Relaxed structures from a DFT study of an O vacancy near the interface of Al2O3 on As-terminated In0.5Ga0.5As(001)

They can include metastable forms and reference structures, such as a clean host or a free molecule. Learned potentials proposed many of the starting structures, and made any amorphous part.

A reaction's end (Al58As56Ga24H5In24O80, charge +1), relaxed in r2SCAN:
247
Lattice="11.849 0 0 0 11.7451 0 -0.5169 -0.4714 31.2563" pbc="T T T"
As 0.908 0.72 0.223
As 4.12 4.713 0.223
As 7.945 2.062 0.266
As 8.104 7.736 0.259
As 10.625 4.818 0.416
H 5.231 5.73 0.436
As 0.645 6.487 0.52
As 3.451 9.332 0.63
As 9.585 9.693 0.651
In 11.787 2.738 1.569
In 5.774 8.712 1.559
Ga 2.628 11.447 1.6
In 5.701 2.924 1.691
Ga 8.508 -0.01 1.762
Ga 2.603 5.706 1.92
Ga 8.983 5.926 1.864
In 11.669 8.598 1.896
As 4.083 1.286 3.008
As 10.07 1.371 3.12
As 7.367 4.403 3.113
As 4.168 7.184 3.192
As 7.234 10.156 3.219
As 1.4 4.096 3.305
As 1.377 10.119 3.305
As 10.114 7.27 3.519
Ga 8.671 2.818 4.573
In 5.632 11.652 4.637
Ga 2.833 2.703 4.673
In 5.698 5.701 4.69
Ga 2.786 8.629 4.675
In 11.571 11.601 4.67
In 11.699 5.627 4.773
Ga 8.633 8.732 4.771
As 1.408 1.272 6.126
As 7.302 1.348 6.074
As 4.098 10.146 6.142
As 4.154 4.183 6.159
As 10.003 4.213 6.157
As 1.433 7.17 6.162
As 7.274 7.201 6.163
As 10.022 10.16 6.202
Ga 8.646 -0.106 7.583
In 5.749 2.755 7.642
In 11.657 2.755 7.578
Ga 2.779 5.685 7.579
Ga 8.659 5.727 7.603
In 11.646 8.636 7.611
In 5.693 8.684 7.613
Ga 2.736 11.573 7.632
As 10.042 1.307 9.046
As 1.392 4.251 9.04
As 4.12 7.156 9.042
As 4.124 1.296 9.103
As 7.318 4.262 9.103
As 10.023 7.184 9.089
As 1.383 10.101 9.107
As 7.299 10.162 9.055
Ga 2.757 2.812 10.509
Ga 8.711 2.773 10.506
In 11.618 5.671 10.521
Ga 2.765 8.59 10.512
Ga 8.64 8.69 10.52
In 11.608 11.584 10.537
In 5.693 5.73 10.55
In 5.73 11.582 10.58
As 1.361 1.371 11.944
As 7.361 1.341 12.009
As 10.056 4.18 12.021
As 4.114 4.255 12.042
As 1.385 7.123 11.974
As 7.272 7.221 12.007
As 4.16 10.022 11.978
As 9.985 10.151 12.017
Ga 2.763 -0.161 13.241
Ga 8.633 5.681 13.359
In 11.598 8.6 13.354
Ga 8.681 -0.091 13.535
In 5.792 2.821 13.471
Ga 2.714 5.695 13.503
In -0.189 2.756 13.556
In 5.732 8.645 13.603
As 1.293 10.239 14.645
As 4.2 1.174 14.705
As 10.024 7.072 14.785
As 7.301 4.366 14.986
As 3.984 7.208 15.022
As 7.371 10.187 15.037
As 10.084 1.333 15.131
As 1.43 4.173 15.076
Ga 2.661 8.979 16.195
Ga 2.894 2.482 16.27
Ga 8.891 8.654 16.283
In -0.265 5.708 16.38
In 5.583 -0.202 16.469
Ga 8.658 2.91 16.463
In 5.491 5.632 16.484
In -0.193 11.399 16.477
As 0.71 7.925 17.444
As 7.064 7.469 17.586
As 4.553 3.502 17.715
H 8.388 0.372 17.817
As 2.008 0.557 17.754
As 7.282 1.411 17.862
As 10.636 9.416 17.915
As 3.657 10.423 17.927
As 10.057 4.496 18.137
H 1.119 7.673 18.881
Al 8.523 6.206 19.021
Al 3.017 4.03 19.386
O 9.674 -0.074 19.721
O 1.43 4.762 19.733
Al -0.164 3.888 19.881
Al 6.952 8.16 19.891
O 0.033 2.091 19.957
O 7.133 5.388 19.986
O 6.921 9.886 20.027
Al 1.579 1.133 20.09
Al 7.478 1.904 20.327
O 8.709 7.595 20.304
O 4.545 0.435 20.403
O 2.76 2.532 20.445
Al 10.412 1.224 20.533
O 3.867 5.227 20.499
Al 8.399 10.836 20.47
O 9.151 2.515 20.571
H 7.703 5.002 20.748
Al 4.444 2.052 20.814
O 6.029 2.877 20.757
Al 5.541 5.73 20.847
Al 5.719 11.02 20.775
Al 2.178 5.914 21.023
O 5.585 7.531 20.951
O 7.218 0.297 21.069
O 1.182 -0.032 21.292
O 2.723 7.589 21.379
O 11.096 4.075 21.57
O 0.452 6.496 21.555
Al 9.86 8.287 21.587
O -0.288 8.97 21.798
O 9.126 9.922 21.8
Al 4.248 8.34 21.976
O 4.842 10.06 22.032
Al 9.263 3.59 22.06
O 10.535 0.799 22.277
Al 1.133 7.952 22.344
O 6.192 5.18 22.425
Al 0.661 10.483 22.36
O 4.318 2.742 22.522
Al 6.122 3.385 22.52
O 2 4.856 22.496
O 7.748 2.592 22.63
Al 0.187 5.133 22.628
Al 8.029 5.823 22.894
O 9.351 7.171 22.908
Al 2.702 3.351 22.963
O 1.955 9.476 23.013
Al 9.736 10.863 23.191
Al 11.386 1.912 23.37
O 1.22 2.52 23.372
Al 4.803 11.015 23.615
O 5.881 0.805 23.719
O 10.093 3.079 23.679
O 4.177 7.759 23.675
O 11.408 10.755 23.804
O 8.49 0.053 23.998
Al 7.485 1.503 24
O 1.276 7.356 24.041
O 3.54 0.546 24.15
O 7.139 7.113 24.163
O 6.079 3.203 24.34
O -0.381 5.239 24.329
O 9.072 9.463 24.448
O 6.161 10.078 24.393
Al 4.636 1.964 24.49
O 8.313 4.91 24.505
Al 2.614 8.613 24.541
Al 8.843 7.733 24.553
O 3.235 3.35 24.711
Al 5.462 7.222 24.761
O 3.792 9.993 24.85
Al 9.979 4.348 24.942
O -0.056 1.405 25.029
Al 7.758 10.474 24.97
Al 6.683 4.647 25.17
Al 1.48 2.389 25.291
O 5.141 5.537 25.302
Al 0.822 6.191 25.307
Al -0.148 -0.292 25.399
Al 3.027 -0.285 25.697
O 7.896 1.685 25.803
Al 3.635 4.676 25.879
O 2.458 5.912 25.939
O 9.616 7.023 25.908
O 1.358 10.75 25.917
Al 5.359 9.872 26.01
O 2.46 1.308 26.321
O 4.949 1.963 26.294
O 0.944 3.666 26.31
O 5.367 8.114 26.305
O 2.257 8.45 26.301
O 10.302 0.037 26.486
O 9.872 3.47 26.473
Al 9.532 1.68 26.607
O 7.16 10.267 26.605
Al 6.564 2.318 26.8
O 6.792 4.081 26.803
O 0.303 6.764 26.899
O 4.432 11.117 26.891
Al 10.576 7.582 27.247
O 11.155 9.276 27.264
Al 1.148 9.564 27.33
O 3.532 3.873 27.488
Al 2.146 6.995 27.481
Al 3.504 2.05 27.576
Al 1.097 3.663 28.034
Al 5.22 7.622 28.038
Al 10.644 10.843 28.007
O 3.846 6.527 28.232
Al 9.701 3.706 28.33
Al 7.724 10.011 28.273
O 9.387 1.927 28.381
Al 6.76 4.849 28.389
O 6.6 6.587 28.429
O 8.447 8.453 28.351
O 0.491 11.15 28.362
O 6.911 2.01 28.461
O 1.786 8.459 28.648
O 1.874 2.145 28.661
O 11.353 4.107 28.737
O 1.68 5.319 28.715
Al 4.767 11.219 28.662
O 8.473 4.916 28.776
O 10.353 6.759 28.831
O 4.713 9.156 28.779
O 9.072 11.11 28.753
O 4.469 1.339 28.923
Al 3.624 4.908 29.011
O 6.565 11.156 29.021
Al 8.455 6.857 29.105
Al 8.015 0.796 29.235
O 2.992 11.042 29.198
O 5.436 4.101 29.265
Al 1.567 0.461 29.369
Al -0.084 5.745 29.374
Al 3.07 9.277 29.585
Al 5.681 2.354 29.734
H 9.503 9.428 30.482

A reaction's end (Al58As56Ga24H5In24O80, charge +1), relaxed in r2SCAN:
247
Lattice="11.849 0 0 0 11.7451 0 -0.5169 -0.4714 31.2563" pbc="T T T"
As 0.85 0.667 0.238
As 8.021 2.092 0.157
As 4.172 4.729 0.234
As 8.127 7.806 0.233
As 10.631 4.858 0.442
H 5.271 5.763 0.424
As 0.664 6.516 0.547
As 9.627 9.748 0.612
As 3.409 9.331 0.681
In 11.789 2.746 1.544
In 5.768 8.753 1.548
In 5.764 2.911 1.636
Ga 2.612 11.467 1.62
Ga 8.542 0.029 1.727
Ga 2.629 5.723 1.919
Ga 8.992 5.967 1.868
In 11.694 8.637 1.889
As 4.105 1.309 2.977
As 10.079 1.398 3.115
As 7.384 4.412 3.09
As 4.188 7.2 3.191
As 7.259 10.188 3.187
As 1.415 4.101 3.281
As 1.382 10.14 3.332
As 10.124 7.316 3.509
Ga 8.681 2.839 4.565
In 5.642 11.665 4.61
Ga 2.85 2.716 4.652
In 11.708 5.642 4.737
In 5.711 5.7 4.672
Ga 2.8 8.638 4.676
In 11.566 11.623 4.673
Ga 8.635 8.757 4.761
As 1.425 1.287 6.111
As 7.31 1.359 6.055
As 4.167 4.189 6.146
As 10.021 4.232 6.139
As 1.441 7.173 6.146
As 7.284 7.208 6.145
As 4.117 10.159 6.129
As 10.025 10.175 6.199
Ga 8.65 -0.092 7.571
In 5.761 2.761 7.627
In 11.673 2.77 7.56
Ga 2.789 5.69 7.562
Ga 8.674 5.739 7.588
In 11.657 8.643 7.593
In 5.705 8.688 7.597
Ga 2.749 11.582 7.616
As 10.056 1.318 9.026
As 1.409 4.258 9.026
As 4.13 7.161 9.026
As 7.312 10.165 9.039
As 4.138 1.302 9.089
As 7.333 4.267 9.085
As 10.04 7.191 9.076
As 1.396 10.106 9.089
In 11.619 -0.156 10.515
Ga 2.773 2.818 10.493
Ga 8.727 2.778 10.489
In 5.703 5.73 10.53
In 11.64 5.681 10.507
Ga 2.776 8.593 10.497
Ga 8.653 8.693 10.502
In 5.744 11.584 10.561
As 1.377 1.372 11.92
As 7.374 1.341 11.99
As 10.08 4.182 11.998
As 4.128 4.257 12.03
As 1.407 7.124 11.971
As 7.288 7.216 11.984
As 4.18 10.021 11.957
As 10.001 10.151 11.998
Ga 2.783 -0.159 13.211
Ga 8.655 5.677 13.332
In 11.608 8.598 13.342
Ga 8.688 -0.1 13.512
In -0.16 2.765 13.532
In 5.805 2.819 13.455
Ga 2.741 5.697 13.505
In 5.743 8.631 13.579
As 1.328 10.232 14.612
As 4.206 1.176 14.689
As 10.022 7.077 14.767
As 7.316 4.37 14.96
As 4.022 7.195 15.028
As 7.383 10.165 15.01
As 10.11 1.332 15.089
As 1.448 4.172 15.078
Ga 2.681 8.966 16.174
Ga 2.926 2.488 16.277
Ga 8.877 8.632 16.292
Ga 8.672 2.898 16.399
In -0.266 5.717 16.351
In -0.17 11.39 16.419
In 5.57 11.491 16.417
In 5.569 5.663 16.514
As 0.72 7.928 17.412
As 2.017 0.552 17.74
As 4.62 3.499 17.693
As 7.124 7.449 17.665
H 8.417 0.33 17.764
As 7.301 1.364 17.778
As 10.662 9.438 17.863
As 3.663 10.411 17.915
As 10.059 4.499 18.131
H 1.124 7.676 18.851
Al 8.636 6.27 19.14
Al 3.132 4.018 19.405
Al -0.071 3.899 19.746
O 9.688 -0.159 19.752
O 1.534 4.73 19.774
O 0.036 2.103 19.931
Al 1.589 1.129 20.077
Al 6.98 7.948 20.079
O 6.915 9.713 20.145
Al 7.443 1.79 20.207
O 8.951 7.762 20.22
O 4.586 0.369 20.382
Al 10.402 1.219 20.437
O 2.825 2.493 20.434
O 7.275 5.971 20.397
Al 8.395 10.701 20.441
O 3.97 5.219 20.503
O 9.081 2.413 20.596
O 6.075 2.777 20.825
Al 5.715 10.912 20.795
Al 4.475 1.967 20.853
O 7.228 0.202 21.008
Al 5.579 5.777 21.007
Al 2.295 5.899 21.084
O 5.498 7.56 21.155
O 1.107 -0.024 21.283
O 11.081 4.2 21.418
H 10.26 4.798 21.397
O 2.7 7.605 21.374
O 0.566 6.319 21.7
Al 9.836 8.286 21.69
O -0.275 8.865 21.811
O 9.16 9.95 21.87
Al 4.158 8.37 22.079
O 4.772 10.078 22.084
O 10.498 0.93 22.248
Al 9.154 3.244 22.234
Al 8.136 5.519 22.309
Al 0.686 10.399 22.3
Al 1.13 7.862 22.384
O 6.273 5.03 22.483
O 4.319 2.62 22.587
Al 6.152 3.236 22.61
O 2.371 4.985 22.638
Al 0.472 4.843 22.712
O 7.732 2.346 22.807
O 0.996 2.997 22.775
O 9.033 7.048 22.769
Al 2.729 3.336 22.956
O 1.992 9.465 22.984
Al 9.819 11.139 22.98
Al -0.344 2.01 23.286
O 10.183 3.066 23.748
O 11.373 10.743 23.696
Al 4.784 10.96 23.679
O 5.869 0.711 23.847
O 4.043 7.751 23.765
O 8.528 -0.233 24.083
Al 7.515 1.216 24.118
O 1.188 7.478 24.127
O 8.362 4.951 24.229
O 3.519 0.531 24.264
O -0.25 5.176 24.332
O 6.005 3.236 24.409
O 6.141 9.923 24.364
O 0.504 1.287 24.634
Al 4.641 1.925 24.558
Al 8.635 7.169 24.592
Al 2.546 8.661 24.598
O 6.867 6.781 24.712
O 8.966 8.866 24.701
O 3.007 3.184 24.765
O 3.793 9.974 24.906
Al 7.8 10.06 24.908
Al 9.969 4.607 25.032
Al 6.63 4.908 24.968
Al 5.172 7.14 24.966
Al -0.008 -0.287 25.235
O 4.859 5.427 25.299
Al 0.725 6.299 25.339
Al 1.616 2.255 25.603
Al 3.077 -0.353 25.806
O 7.928 1.669 25.792
Al 3.461 4.581 25.921
O 9.713 6.472 25.853
O 1.389 10.65 25.862
O 2.272 5.799 26.023
Al 5.392 9.825 26.031
O 10.546 0.271 26.344
O 4.922 2.021 26.354
O 5.186 8.114 26.437
O 2.265 8.384 26.355
O 0.804 3.396 26.525
O 9.827 3.551 26.477
O 2.509 1.141 26.595
Al 9.546 1.777 26.584
Al 6.578 2.5 26.647
O 6.833 4.263 26.649
O 7.157 10.151 26.552
O 0.225 6.838 26.947
O 4.5 11.061 26.948
O 11.103 9.286 27.147
Al 10.406 7.567 27.234
Al 1.103 9.481 27.317
Al 2.072 6.94 27.548
O 3.42 3.813 27.551
Al 3.561 2.002 27.744
Al 10.71 10.91 27.828
O 8.624 8.336 28.108
Al 1.075 3.592 28.212
Al 5.141 7.632 28.151
Al 7.827 9.925 28.157
O 6.943 2.045 28.303
Al 9.681 3.734 28.331
Al 6.743 4.923 28.28
O 3.797 6.498 28.287
O 0.527 11.106 28.328
O 9.417 1.935 28.357
O 6.579 6.656 28.484
O 9.119 11.112 28.522
O 1.742 8.446 28.69
Al 4.824 11.145 28.723
O 11.317 4.08 28.845
O 8.431 4.928 28.775
O 1.628 5.308 28.767
O 1.918 2.119 28.85
O 10.337 6.725 28.86
O 4.689 9.156 28.924
O 4.57 1.279 29.018
Al 3.622 4.88 29.041
O 6.664 11.071 28.966
Al 8.02 0.774 29.081
Al 8.472 6.834 29.123
O 5.451 4.099 29.163
O 3.009 11.043 29.245
Al 1.561 0.405 29.41
Al -0.116 5.742 29.417
Al 3.007 9.286 29.638
Al 5.807 2.374 29.656
H 9.544 9.498 30.44

A reaction's end (Al58As56Ga24H5In24O80, charge +1), relaxed in r2SCAN:
247
Lattice="11.849 0 0 0 11.7451 0 -0.5169 -0.4714 31.2563" pbc="T T T"
As 0.923 0.695 0.205
As 4.144 4.697 0.195
As 8.12 7.751 0.232
As 7.996 2.046 0.251
As 10.624 4.78 0.409
H 5.251 5.714 0.427
As 0.648 6.455 0.522
As 3.455 9.304 0.623
As 9.607 9.697 0.64
In 11.793 2.705 1.575
In 5.768 8.698 1.579
Ga 2.625 11.415 1.608
In 5.706 2.893 1.699
Ga 8.987 5.908 1.848
Ga 8.528 11.716 1.784
Ga 2.614 5.674 1.913
In 11.675 8.57 1.901
As 4.075 1.258 3.012
As 10.079 1.35 3.139
As 7.368 4.383 3.108
As 4.165 7.152 3.198
As 7.237 10.139 3.225
As 1.401 4.074 3.304
As 1.374 10.093 3.315
As 10.101 7.25 3.515
Ga 8.665 2.796 4.59
Ga 2.82 2.677 4.691
In 5.687 5.665 4.704
Ga 2.777 8.597 4.693
In 5.621 11.624 4.654
In 11.565 11.566 4.699
In 11.687 5.601 4.779
Ga 8.621 8.703 4.789
As 1.393 1.25 6.146
As 7.286 1.326 6.086
As 4.137 4.155 6.179
As 9.989 4.193 6.17
As 1.414 7.144 6.177
As 7.249 7.18 6.178
As 4.085 10.116 6.157
As 10.003 10.132 6.225
In 11.633 2.728 7.608
Ga 2.753 5.657 7.608
Ga 8.633 5.704 7.623
In 11.623 8.602 7.643
Ga 8.619 11.611 7.611
In 5.727 2.722 7.67
In 5.665 8.651 7.651
Ga 2.719 11.543 7.655
As 4.098 1.263 9.13
As 10.009 1.284 9.072
As 1.361 4.227 9.071
As 7.285 4.245 9.122
As 4.082 7.129 9.081
As 9.99 7.154 9.114
As 1.36 10.075 9.127
As 7.266 10.138 9.089
Ga 2.724 2.778 10.543
Ga 8.675 2.76 10.534
In 11.578 5.643 10.563
In 5.651 5.695 10.596
Ga 2.717 8.56 10.564
Ga 8.603 8.655 10.558
In 5.69 11.55 10.633
In 11.579 11.553 10.559
As 1.316 1.343 11.974
As 7.31 1.35 12.034
As 1.315 7.105 12.03
As 7.23 7.187 12.046
As 4.113 9.988 12.029
As 9.96 10.123 12.036
As 10.022 4.149 12.067
As 4.053 4.227 12.085
Ga 2.7 -0.195 13.288
Ga 8.593 5.65 13.409
In 11.524 8.572 13.442
Ga 8.644 -0.1 13.525
In 5.729 2.804 13.534
In -0.214 2.728 13.612
Ga 2.646 5.668 13.56
In 5.673 8.589 13.668
As 4.135 1.139 14.749
As 1.246 10.201 14.723
As 9.925 7.055 14.877
As 7.25 4.352 15.047
As 7.38 10.158 14.992
As 3.945 7.101 15.08
As 10.066 1.287 15.166
As 1.363 4.142 15.178
Ga 2.642 8.898 16.228
Ga 2.845 2.419 16.352
Ga 8.694 8.538 16.438
In 5.535 11.389 16.412
Ga 8.609 2.86 16.452
In 11.479 5.696 16.47
In -0.249 11.339 16.575
In 5.601 5.715 16.672
As 0.66 7.887 17.512
As 6.531 8.005 17.506
H 8.347 0.276 17.725
As 1.984 0.493 17.833
As 7.234 1.305 17.77
As 4.524 3.454 17.788
As 10.559 9.341 17.994
As 3.672 10.336 17.956
As 9.893 4.512 18.251
H 1.085 7.619 18.944
Al 2.967 4.049 19.4
O 9.615 -0.106 19.685
O 1.372 4.739 19.807
Al -0.239 3.879 19.855
O 6.889 5.942 19.9
Al 6.901 7.919 19.869
O -0.001 2.079 19.979
Al 8.627 5.753 20.035
Al 1.574 1.168 20.139
Al 7.469 1.794 20.166
O 6.942 9.714 20.154
O 4.604 0.44 20.307
Al 8.375 10.743 20.45
Al 10.374 1.183 20.479
O 3.822 5.266 20.453
O 8.808 7.516 20.475
Al 4.506 2.079 20.631
O 9.097 2.446 20.564
O 2.743 2.576 20.585
O 6.127 2.851 20.708
Al 5.707 10.945 20.715
Al 5.442 5.833 20.87
O 7.212 0.239 21.02
Al 2.175 5.931 21.05
O 5.447 7.603 21.073
O 1.237 0.07 21.423
O 2.656 7.616 21.359
O 10.968 4.126 21.52
Al 10.031 8.385 21.462
O 0.455 6.376 21.746
O -0.14 8.981 21.715
O 9.231 9.933 21.787
Al 9.291 3.497 22.034
Al 4.14 8.42 21.994
O 4.77 10.126 22.029
O 10.524 0.785 22.24
O 6.156 5.131 22.396
Al 1.156 7.906 22.386
Al 0.771 10.47 22.359
O 4.384 2.677 22.468
Al 6.127 3.331 22.46
O 2.266 4.971 22.565
O 7.791 2.666 22.703
Al 2.732 3.305 22.723
Al 0.385 4.792 22.654
Al 7.843 5.763 22.828
O 0.99 2.969 22.893
O 9.719 7.257 22.993
O 2.062 9.468 23.004
Al 9.8 10.931 23.138
Al -0.374 1.923 23.224
H 10.498 6.703 23.19
Al 4.826 11.018 23.602
O 5.922 0.784 23.75
O 10.144 3.026 23.692
O 4.147 7.768 23.687
O 11.452 10.712 23.762
O 8.532 0.069 23.978
Al 7.515 1.508 24.008
O 7.207 7.142 23.991
O 1.222 7.482 24.123
O 3.552 0.542 24.179
O 6.051 3.191 24.314
O -0.372 5.243 24.303
O 6.196 10.038 24.335
O 8.305 4.901 24.42
O 9.094 9.466 24.425
Al 4.656 1.946 24.457
O 3.135 3.248 24.64
Al 8.866 7.76 24.573
Al 2.644 8.638 24.576
O 0.444 1.314 24.666
Al 5.491 7.229 24.681
Al 9.996 4.334 24.916
O 3.858 9.991 24.872
Al 7.78 10.477 24.897
Al 6.679 4.596 25.147
O 5.155 5.532 25.229
Al 0.025 -0.264 25.286
Al 0.777 6.26 25.302
Al 1.663 2.352 25.434
Al 3.118 -0.31 25.742
O 7.923 1.693 25.804
Al 3.618 4.659 25.793
O 2.395 5.847 25.909
O 9.632 7.011 25.898
O 1.45 10.694 25.886
Al 5.429 9.851 25.978
O 4.971 1.977 26.279
O 5.463 8.084 26.253
O 2.356 8.419 26.338
O 10.543 0.249 26.391
O 0.898 3.523 26.389
O 2.541 1.228 26.459
O 9.873 3.513 26.472
O 7.226 10.248 26.543
Al 9.54 1.74 26.623
Al 6.582 2.311 26.803
O 6.822 4.081 26.784
O 0.289 6.819 26.908
O 4.544 11.097 26.896
O 11.19 9.336 27.209
Al 10.523 7.656 27.283
Al 1.198 9.538 27.323
O 3.562 3.87 27.428
Al 2.155 6.963 27.484
Al 3.588 2.051 27.637
Al 10.763 10.944 27.907
Al 5.245 7.611 27.992
Al 1.123 3.638 28.097
O 3.882 6.505 28.178
O 8.602 8.423 28.232
Al 7.839 9.988 28.188
O 0.598 11.164 28.331
O 6.963 1.99 28.448
O 9.436 1.951 28.39
Al 9.736 3.729 28.366
Al 6.791 4.87 28.365
O 6.643 6.611 28.403
O 9.157 11.143 28.594
O 1.968 2.17 28.74
O 1.712 5.327 28.69
O 1.805 8.443 28.66
Al 4.853 11.176 28.668
O -0.462 4.118 28.77
O 8.496 4.934 28.768
O 10.388 6.762 28.848
O 4.749 9.13 28.759
O 4.56 1.311 28.944
Al 3.671 4.895 28.973
O 6.669 11.094 28.99
Al 8.501 6.861 29.11
Al 8.065 0.769 29.218
O 5.475 4.09 29.223
O 3.073 11.03 29.208
Al 1.651 0.453 29.391
Al -0.044 5.77 29.375
Al 3.107 9.259 29.583
Al 5.756 2.352 29.752
H 9.522 9.468 30.472

A reaction's end (Al58As56Ga24H5In24O80, charge +1), relaxed in r2SCAN:
247
Lattice="11.849 0 0 0 11.7451 0 -0.5169 -0.4714 31.2563" pbc="T T T"
As 0.911 0.713 0.23
As 4.129 4.701 0.221
As 7.955 2.06 0.271
As 8.119 7.74 0.262
As 10.648 4.819 0.409
H 5.239 5.722 0.42
As 0.667 6.49 0.515
As 3.464 9.335 0.644
As 9.606 9.695 0.648
In 11.803 2.74 1.57
In 5.79 8.713 1.563
Ga 2.641 11.452 1.606
In 5.719 2.922 1.7
Ga 8.528 -0.009 1.765
Ga 2.62 5.703 1.921
Ga 9.004 5.926 1.858
In 11.69 8.6 1.895
As 4.1 1.286 3.009
As 10.09 1.373 3.119
As 7.39 4.406 3.109
As 4.188 7.181 3.188
As 7.256 10.157 3.216
As 1.418 4.096 3.303
As 1.395 10.121 3.307
As 10.134 7.269 3.513
Ga 8.693 2.821 4.573
In 5.655 11.654 4.636
Ga 2.854 2.706 4.674
In 5.723 5.704 4.689
Ga 2.809 8.631 4.673
In 11.592 11.606 4.672
In 11.722 5.631 4.773
Ga 8.657 8.733 4.766
As 1.433 1.275 6.123
As 7.327 1.35 6.068
As 4.123 10.146 6.138
As 4.179 4.185 6.155
As 10.028 4.215 6.153
As 1.459 7.173 6.157
As 7.3 7.205 6.158
As 10.046 10.161 6.198
Ga 8.673 -0.103 7.578
In 5.777 2.758 7.638
In 11.685 2.76 7.576
Ga 2.806 5.689 7.576
Ga 8.687 5.733 7.598
In 11.674 8.64 7.609
In 5.722 8.687 7.61
Ga 2.764 11.576 7.628
As 10.071 1.31 9.037
As 1.422 4.256 9.034
As 4.151 7.159 9.037
As 7.33 10.164 9.049
As 4.153 1.298 9.096
As 7.345 4.27 9.092
As 10.055 7.186 9.083
As 1.414 10.104 9.1
In 11.641 -0.156 10.529
Ga 2.789 2.817 10.503
Ga 8.745 2.786 10.491
In 5.719 5.731 10.549
In 11.653 5.678 10.52
Ga 2.8 8.596 10.508
Ga 8.674 8.692 10.514
In 5.762 -0.159 10.572
As 1.392 1.377 11.933
As 7.39 1.361 11.984
As 10.092 4.183 12.012
As 4.139 4.257 12.041
As 1.429 7.124 11.969
As 7.306 7.219 11.996
As 4.195 10.029 11.971
As 10.024 10.153 12.006
Ga 2.797 -0.151 13.232
In -0.207 8.602 13.344
Ga 8.669 5.682 13.352
Ga 8.715 -0.067 13.498
In 5.823 2.826 13.465
Ga 2.748 5.698 13.517
In -0.145 2.769 13.551
In 5.763 8.639 13.59
As 1.343 10.237 14.634
As 4.223 1.19 14.704
As 10.07 7.072 14.766
As 7.331 4.367 14.976
As 4.037 7.192 15.028
As 7.417 10.203 14.974
As 10.13 1.334 15.106
As 1.456 4.178 15.099
Ga 8.934 8.677 16.233
Ga 2.699 8.958 16.182
Ga 2.938 2.494 16.295
Ga 8.701 2.91 16.427
In -0.268 5.7 16.404
In 5.603 11.495 16.412
In 5.605 5.691 16.532
In -0.146 11.398 16.454
As 0.74 7.922 17.427
As 7.161 7.568 17.535
H 8.415 0.336 17.752
As 2.051 0.548 17.758
As 7.308 1.373 17.769
As 4.57 3.543 17.757
As 10.677 9.429 17.881
As 3.7 10.406 17.914
As 10.021 4.478 18.155
H 1.156 7.69 18.866
Al 8.487 6.212 19.056
Al 3.002 4.02 19.42
O 9.631 -0.179 19.733
O 1.395 4.723 19.764
O 0.013 2.031 19.938
Al -0.194 3.83 19.872
O 6.955 5.928 19.967
Al 6.886 7.941 19.959
Al 1.581 1.099 20.093
O 6.876 9.72 20.121
Al 7.465 1.804 20.192
O 8.808 7.596 20.291
O 4.55 0.417 20.374
Al 10.405 1.124 20.498
O 9.124 2.414 20.544
O 2.747 2.511 20.489
Al 8.348 10.713 20.472
O 3.827 5.205 20.565
O 6.093 2.831 20.739
Al 5.673 10.937 20.749
Al 4.473 2.043 20.761
Al 5.492 5.783 20.892
O 7.185 0.227 20.998
Al 2.128 5.885 21.053
O 5.433 7.57 21.083
O 1.141 -0.065 21.292
O 2.633 7.562 21.415
O 11.061 3.988 21.581
O 0.383 6.444 21.606
Al 9.851 8.254 21.594
O -0.309 8.938 21.838
O 9.115 9.884 21.84
H 8.725 4.88 21.863
Al 4.127 8.37 22.032
Al 9.335 3.324 22.085
O 4.751 10.081 22.056
O 10.502 0.82 22.274
O 6.262 5.143 22.419
Al 1.081 7.904 22.39
Al 0.653 10.445 22.369
O 4.351 2.736 22.486
Al 6.153 3.341 22.492
O 1.966 4.816 22.52
Al 0.157 5.055 22.645
O 7.789 2.59 22.692
Al 2.712 3.303 22.909
Al 7.886 5.901 22.947
O 9.262 7.134 22.912
O 1.944 9.445 23.031
Al 9.715 10.833 23.209
Al 11.417 1.857 23.387
O 1.234 2.475 23.356
Al 4.784 11.011 23.623
O 5.877 0.79 23.729
O 10.123 3.039 23.72
O 4.104 7.745 23.727
O 11.395 10.766 23.805
O 8.475 0.03 24.016
Al 7.472 1.481 24.034
O 1.225 7.354 24.093
O 3.531 0.545 24.161
O 7.089 7.108 24.202
O 6.074 3.179 24.329
O 11.437 5.217 24.338
O 8.292 4.885 24.434
O 6.14 10.058 24.399
Al 4.636 1.956 24.493
O 9.061 9.439 24.478
Al 8.824 7.715 24.58
Al 2.579 8.604 24.58
O 3.232 3.327 24.684
Al 5.4 7.21 24.794
O 3.771 9.989 24.87
O -0.028 1.386 25.047
Al 9.955 4.339 24.952
Al 7.736 10.45 24.98
Al 6.666 4.62 25.157
Al 1.503 2.38 25.28
O 5.122 5.509 25.297
Al 0.802 6.15 25.33
Al -0.15 -0.306 25.414
Al 3.019 -0.29 25.711
O 7.886 1.668 25.824
Al 3.609 4.651 25.869
O 2.452 5.906 25.946
O 9.599 6.978 25.918
O 1.352 10.731 25.928
Al 5.337 9.863 26.02
O 2.459 1.301 26.332
O 4.945 1.967 26.3
O 0.956 3.67 26.29
O 5.341 8.105 26.327
O 2.247 8.44 26.337
O 10.296 0.032 26.491
O 9.846 3.466 26.48
Al 9.521 1.671 26.625
O 7.141 10.248 26.613
Al 6.557 2.313 26.817
O 6.804 4.078 26.794
O 0.286 6.74 26.917
O 4.427 11.118 26.903
Al 10.558 7.566 27.258
O 11.142 9.261 27.264
Al 1.137 9.552 27.354
O 3.517 3.861 27.486
Al 2.133 6.98 27.502
Al 3.5 2.04 27.588
Al 1.097 3.658 28.022
Al 10.632 10.829 28.01
Al 5.206 7.618 28.06
O 3.837 6.519 28.249
Al 9.691 3.699 28.348
O 8.451 8.441 28.339
Al 7.715 9.998 28.279
O 9.384 1.92 28.395
Al 6.754 4.848 28.384
O 6.592 6.586 28.436
O 0.477 11.136 28.368
O 6.906 2.005 28.474
O 1.862 2.138 28.66
O 11.351 4.1 28.72
O 1.676 5.309 28.712
O 1.766 8.444 28.675
Al 4.759 11.209 28.675
O 8.463 4.91 28.784
O 10.343 6.749 28.843
O 4.7 9.154 28.793
O 9.061 11.1 28.752
O 4.465 1.331 28.935
Al 3.62 4.896 29.013
O 6.558 11.145 29.029
Al 8.45 6.853 29.119
Al 8.005 0.784 29.248
O 5.429 4.093 29.25
O 2.977 11.035 29.198
Al 1.554 0.455 29.373
Al -0.09 5.735 29.375
Al 3.055 9.271 29.6
Al 5.674 2.352 29.748
H 9.525 9.423 30.478
